Relaxed crystal structures

Li2CoCl4 (Fd-3m), relaxed in r2SCAN+U:
{"group": "Fd-3m", "origin": 2, "cell": {"a": 10.343}, "sites": [["Co", "8a", 0.125, 0.125, 0.125], ["Li", "16d", 0.5, 0.5, 0.5], ["Cl", "32e", 0.2533, 0.2533, 0.2533]]}

Li5CoCl8 (Immm), relaxed in r2SCAN+U:
{"group": "Immm", "cell": {"a": 7.174, "b": 7.173, "c": 10.335}, "sites": [["Co", "2a", 0, 0, 0], ["Li", "2b", 0, 0.5, 0.5], ["Li", "8k", 0.25, 0.25, 0.25], ["Cl", "4j", 0.5, 0, 0.2381], ["Cl", "4i", 0, 0, 0.2365], ["Cl", "8n", 0.2308, 0.2338, 0]]}

Li5CoCl8 (Immm), relaxed in PBE+U:
{"group": "Immm", "cell": {"a": 7.17, "b": 7.143, "c": 10.766}, "sites": [["Co", "2a", 0, 0, 0], ["Li", "2b", 0, 0.5, 0.5], ["Li", "8k", 0.25, 0.25, 0.25], ["Cl", "4j", 0.5, 0, 0.2342], ["Cl", "4i", 0, 0, 0.2428], ["Cl", "8n", 0.2245, 0.2253, 0]]}

CoPdCl6 (R-3), relaxed in r2SCAN+U:
{"group": "R-3", "cell": {"a": 6.005, "c": 16.22}, "sites": [["Co", "3a", 0, 0, 0], ["Pd", "3b", 0, 0, 0.5], ["Cl", "18f", 0.3299, 0.3435, 0.0839]]}

CsCoCl4 (F222), relaxed in r2SCAN+U:
{"group": "F222", "cell": {"a": 9.592, "b": 9.709, "c": 10.402}, "sites": [["Cs", "4a", 0, 0, 0], ["Co", "4b", 0, 0, 0.5], ["Cl", "16k", 0.1276, 0.1262, 0.6256]]}

KCoCl4 (F222), relaxed in r2SCAN+U:
{"group": "F222", "cell": {"a": 7.763, "b": 11.616, "c": 12.167}, "sites": [["K", "4a", 0, 0, 0], ["Co", "4b", 0, 0, 0.5], ["Cl", "16k", 0.1639, 0.1033, 0.6068]]}
